Relaxed structures from a DFT study of COOH adsorbed on Mo(110) precovered with 5.3 Br per nm²

They can include metastable forms and reference structures, such as a clean host or a free molecule. Learned potentials proposed many of the starting structures, and made any amorphous part.

A slab (Br6CHMo64O2), relaxed in rev-vdW-DF2 with the first 32 atoms held:
74
Lattice="10.9074 0 0 -3.6358 10.2836 0 0 0 22.5" pbc="T T F"
Mo 0 0 6
Mo 2.727 0 6
Mo 5.454 0 6
Mo 8.181 0 6
Mo -0.909 2.571 6
Mo 1.818 2.571 6
Mo 4.545 2.571 6
Mo 7.272 2.571 6
Mo -1.818 5.142 6
Mo 0.909 5.142 6
Mo 3.636 5.142 6
Mo 6.363 5.142 6
Mo -2.727 7.713 6
Mo 0 7.713 6
Mo 2.727 7.713 6
Mo 5.454 7.713 6
Mo 0.909 1.285 8.226
Mo 3.636 1.285 8.226
Mo 6.363 1.285 8.226
Mo 9.089 1.285 8.226
Mo 0 3.856 8.226
Mo 2.727 3.856 8.226
Mo 5.454 3.856 8.226
Mo 8.181 3.856 8.226
Mo -0.909 6.427 8.226
Mo 1.818 6.427 8.226
Mo 4.545 6.427 8.226
Mo 7.272 6.427 8.226
Mo -1.818 8.998 8.226
Mo 0.909 8.998 8.226
Mo 3.636 8.998 8.226
Mo 6.363 8.998 8.226
Mo 1.832 2.578 10.441
Mo 3.623 5.151 10.449
Mo -0.018 7.725 10.411
Mo 5.452 7.696 10.441
Mo 2.713 0.003 10.484
Mo 8.175 0.002 10.477
Mo 10.899 0.006 10.465
Mo 4.55 2.569 10.479
Mo 7.267 2.574 10.467
Mo 9.994 2.575 10.477
Mo -1.808 5.146 10.451
Mo 0.917 5.141 10.476
Mo 6.366 5.137 10.479
Mo 2.73 7.705 10.476
Mo 8.173 7.725 10.484
Mo 1.818 10.273 10.451
Mo 1.726 6.492 12.53
Mo 3.705 1.272 12.583
Mo 9.128 1.259 12.637
Mo 0.025 3.84 12.583
Mo 5.414 3.884 12.561
Mo 7.307 6.366 12.583
Mo -1.755 8.954 12.605
Mo 3.659 8.98 12.582
Mo 6.383 1.262 12.738
Mo 0.945 1.417 12.692
Mo 2.721 3.844 12.72
Mo 8.21 3.845 12.738
Mo -0.971 6.449 12.656
Mo 4.554 6.436 12.72
Mo 6.25 8.92 12.691
Mo 0.868 9.049 12.656
O -3.072 9.886 14.043
C 10.351 0.39 14.198
Br 2.871 5.683 14.717
Br 2.58 2.059 14.81
Br 6.538 3.09 14.781
Br -1.035 4.801 14.793
Br 6.19 7.166 14.809
Br 2.4 9.658 14.793
O 10.117 0.55 15.531
H 9.316 1.104 15.628

A slab (Br6CHMo64O2), relaxed in rev-vdW-DF2 with the first 32 atoms held:
74
Lattice="10.9074 0 0 -3.6358 10.2836 0 0 0 22.5" pbc="T T F"
Mo 0 0 6
Mo 2.727 0 6
Mo 5.454 0 6
Mo 8.181 0 6
Mo -0.909 2.571 6
Mo 1.818 2.571 6
Mo 4.545 2.571 6
Mo 7.272 2.571 6
Mo -1.818 5.142 6
Mo 0.909 5.142 6
Mo 3.636 5.142 6
Mo 6.363 5.142 6
Mo -2.727 7.713 6
Mo 0 7.713 6
Mo 2.727 7.713 6
Mo 5.454 7.713 6
Mo 0.909 1.285 8.226
Mo 3.636 1.285 8.226
Mo 6.363 1.285 8.226
Mo 9.089 1.285 8.226
Mo 0 3.856 8.226
Mo 2.727 3.856 8.226
Mo 5.454 3.856 8.226
Mo 8.181 3.856 8.226
Mo -0.909 6.427 8.226
Mo 1.818 6.427 8.226
Mo 4.545 6.427 8.226
Mo 7.272 6.427 8.226
Mo -1.818 8.998 8.226
Mo 0.909 8.998 8.226
Mo 3.636 8.998 8.226
Mo 6.363 8.998 8.226
Mo 4.571 2.57 10.448
Mo 3.624 5.135 10.427
Mo 6.364 5.126 10.444
Mo -0.015 7.717 10.446
Mo 4.513 10.245 10.426
Mo 0.021 0.008 10.458
Mo 2.728 0.008 10.469
Mo 1.809 2.582 10.472
Mo 7.284 2.567 10.493
Mo 9.986 2.582 10.466
Mo -1.804 5.132 10.479
Mo 0.913 5.148 10.452
Mo 2.726 7.72 10.468
Mo 5.446 7.711 10.455
Mo 8.176 7.707 10.461
Mo 1.824 10.274 10.473
Mo 0.857 1.324 12.646
Mo 3.569 1.31 12.591
Mo 9.129 1.253 12.631
Mo 2.801 3.819 12.612
Mo 5.372 3.926 12.595
Mo 1.769 6.418 12.604
Mo 4.614 6.43 12.578
Mo 7.335 6.419 12.606
Mo -0.855 6.461 12.584
Mo 0.964 8.959 12.607
Mo 6.32 9.053 12.592
Mo 6.38 1.252 12.686
Mo 0.014 3.859 12.729
Mo 8.191 3.904 12.726
Mo -1.817 9.023 12.717
Mo 3.636 9.003 12.722
C 9.722 2.27 14.38
O 9.55 3.612 14.375
Br 5.117 7.912 14.747
Br 2.204 0.527 14.771
Br 6.47 3.129 14.756
Br 1.692 4.796 14.758
Br -2.1 7.169 14.767
Br 2.161 9.83 14.812
H 10.122 0.881 15.596
O 10.022 1.853 15.634

A slab (Br6CHMo64O2), relaxed in rev-vdW-DF2 with the first 32 atoms held:
74
Lattice="10.9074 0 0 -3.6358 10.2836 0 0 0 22.5" pbc="T T F"
Mo 0 0 6
Mo 2.727 0 6
Mo 5.454 0 6
Mo 8.181 0 6
Mo -0.909 2.571 6
Mo 1.818 2.571 6
Mo 4.545 2.571 6
Mo 7.272 2.571 6
Mo -1.818 5.142 6
Mo 0.909 5.142 6
Mo 3.636 5.142 6
Mo 6.363 5.142 6
Mo -2.727 7.713 6
Mo 0 7.713 6
Mo 2.727 7.713 6
Mo 5.454 7.713 6
Mo 0.909 1.285 8.226
Mo 3.636 1.285 8.226
Mo 6.363 1.285 8.226
Mo 9.089 1.285 8.226
Mo 0 3.856 8.226
Mo 2.727 3.856 8.226
Mo 5.454 3.856 8.226
Mo 8.181 3.856 8.226
Mo -0.909 6.427 8.226
Mo 1.818 6.427 8.226
Mo 4.545 6.427 8.226
Mo 7.272 6.427 8.226
Mo -1.818 8.998 8.226
Mo 0.909 8.998 8.226
Mo 3.636 8.998 8.226
Mo 6.363 8.998 8.226
Mo 5.445 0.012 10.446
Mo 6.378 5.146 10.444
Mo 0.935 5.184 10.426
Mo -2.717 7.689 10.448
Mo 5.456 7.726 10.426
Mo 10.893 0.004 10.471
Mo 1.817 2.548 10.458
Mo 4.548 2.577 10.462
Mo 7.285 2.56 10.479
Mo 9.984 2.579 10.467
Mo -1.81 5.131 10.494
Mo 3.635 5.15 10.455
Mo 0.011 7.71 10.474
Mo 2.72 7.711 10.468
Mo -0.916 10.28 10.469
Mo 4.54 10.278 10.452
Mo 6.348 1.222 12.583
Mo 0.854 1.321 12.646
Mo 0.043 3.828 12.633
Mo 5.482 3.8 12.607
Mo 2.659 3.878 12.592
Mo 4.565 6.361 12.578
Mo 7.179 6.481 12.595
Mo 6.422 8.94 12.612
Mo 0.964 8.959 12.607
Mo 3.627 9.047 12.604
Mo -1.863 9.053 12.592
Mo 3.613 1.276 12.717
Mo 9.091 1.27 12.729
Mo 8.137 3.831 12.725
Mo -0.871 6.421 12.685
Mo 1.813 6.426 12.723
O 8.862 2.646 14.373
C -0.723 2.93 14.38
Br 3.337 5.392 14.747
Br 2.056 0.317 14.771
Br 5.267 2.161 14.767
Br 8.294 5.711 14.756
Br 0.543 7.541 14.813
Br 5.131 9.659 14.758
O -0.235 2.784 15.635
H 0.715 3.015 15.602

A slab (Br6CHMo64O2), relaxed in rev-vdW-DF2 with the first 32 atoms held:
74
Lattice="10.9074 0 0 -3.6358 10.2836 0 0 0 22.5" pbc="T T F"
Mo 0 0 6
Mo 2.727 0 6
Mo 5.454 0 6
Mo 8.181 0 6
Mo -0.909 2.571 6
Mo 1.818 2.571 6
Mo 4.545 2.571 6
Mo 7.272 2.571 6
Mo -1.818 5.142 6
Mo 0.909 5.142 6
Mo 3.636 5.142 6
Mo 6.363 5.142 6
Mo -2.727 7.713 6
Mo 0 7.713 6
Mo 2.727 7.713 6
Mo 5.454 7.713 6
Mo 0.909 1.285 8.226
Mo 3.636 1.285 8.226
Mo 6.363 1.285 8.226
Mo 9.089 1.285 8.226
Mo 0 3.856 8.226
Mo 2.727 3.856 8.226
Mo 5.454 3.856 8.226
Mo 8.181 3.856 8.226
Mo -0.909 6.427 8.226
Mo 1.818 6.427 8.226
Mo 4.545 6.427 8.226
Mo 7.272 6.427 8.226
Mo -1.818 8.998 8.226
Mo 0.909 8.998 8.226
Mo 3.636 8.998 8.226
Mo 6.363 8.998 8.226
Mo 5.467 0.002 10.448
Mo 4.543 2.562 10.444
Mo 3.628 5.121 10.445
Mo 2.718 7.724 10.446
Mo 5.439 7.691 10.43
Mo 4.556 10.257 10.447
Mo 1.811 2.588 10.456
Mo 7.29 2.577 10.47
Mo 9.989 2.574 10.462
Mo 6.376 5.129 10.466
Mo 9.09 5.116 10.462
Mo 0.907 5.151 10.455
Mo -0.009 7.726 10.47
Mo 8.165 7.735 10.477
Mo -3.617 10.277 10.492
Mo -0.895 10.28 10.505
Mo 6.411 1.236 12.599
Mo 0.909 1.297 12.607
Mo 9.044 1.285 12.619
Mo 3.613 1.372 12.591
Mo 2.834 3.817 12.633
Mo 5.441 3.926 12.598
Mo 1.823 6.407 12.591
Mo 7.302 6.382 12.582
Mo -0.929 6.461 12.58
Mo 4.551 6.477 12.57
Mo 3.599 9.018 12.605
Mo 8.218 3.845 12.72
Mo 0.009 3.862 12.673
Mo -1.801 9.005 12.742
Mo 0.993 8.953 12.714
Mo 6.392 8.996 12.772
O 1.28 0.162 14.381
C 7.507 9.607 14.473
Br 4.943 0.654 14.743
Br 4.679 8.034 14.738
Br 9.58 2.696 14.798
Br 1.69 4.78 14.753
Br 6.751 4.832 14.759
Br -0.464 7.851 14.791
O 7.293 9.218 15.751
H -2.946 9.669 16.314

A slab (Br6Mo64), relaxed in rev-vdW-DF2 with the first 32 atoms held:
70
Lattice="10.9074 0 0 -3.6358 10.2836 0 0 0 22.5" pbc="T T F"
Mo 0 0 6
Mo 2.727 0 6
Mo 5.454 0 6
Mo 8.181 0 6
Mo -0.909 2.571 6
Mo 1.818 2.571 6
Mo 4.545 2.571 6
Mo 7.272 2.571 6
Mo -1.818 5.142 6
Mo 0.909 5.142 6
Mo 3.636 5.142 6
Mo 6.363 5.142 6
Mo -2.727 7.713 6
Mo 0 7.713 6
Mo 2.727 7.713 6
Mo 5.454 7.713 6
Mo 0.909 1.285 8.226
Mo 3.636 1.285 8.226
Mo 6.363 1.285 8.226
Mo 9.089 1.285 8.226
Mo 0 3.856 8.226
Mo 2.727 3.856 8.226
Mo 5.454 3.856 8.226
Mo 8.181 3.856 8.226
Mo -0.909 6.427 8.226
Mo 1.818 6.427 8.226
Mo 4.545 6.427 8.226
Mo 7.272 6.427 8.226
Mo -1.818 8.998 8.226
Mo 0.909 8.998 8.226
Mo 3.636 8.998 8.226
Mo 6.363 8.998 8.226
Mo 10.893 0.01 10.431
Mo -0.011 7.72 10.409
Mo 8.179 0.013 10.476
Mo 1.822 2.56 10.457
Mo 4.543 2.57 10.483
Mo 7.258 2.58 10.47
Mo 9.986 2.568 10.477
Mo -1.806 5.144 10.454
Mo 0.918 5.134 10.48
Mo 3.625 5.149 10.456
Mo 6.363 5.143 10.483
Mo -2.723 7.72 10.47
Mo 2.737 7.707 10.48
Mo 5.466 7.712 10.457
Mo -0.915 10.278 10.47
Mo 1.819 10.271 10.454
Mo 1.736 6.485 12.542
Mo 9.159 1.237 12.594
Mo 3.669 1.255 12.586
Mo 0.02 3.805 12.587
Mo 5.405 3.891 12.576
Mo -0.956 6.431 12.65
Mo 7.311 6.406 12.587
Mo -1.775 8.968 12.553
Mo 0.89 9.041 12.65
Mo 3.69 8.996 12.587
Mo 0.884 1.322 12.657
Mo 6.361 1.281 12.72
Mo 2.722 3.843 12.732
Mo 8.184 3.86 12.72
Mo 4.556 6.436 12.732
Mo 6.319 9.009 12.656
Br 2.892 5.668 14.739
Br 2.408 1.945 14.785
Br 6.568 3.069 14.763
Br -1.041 4.807 14.779
Br 6.24 7.366 14.784
Br 2.392 9.661 14.779
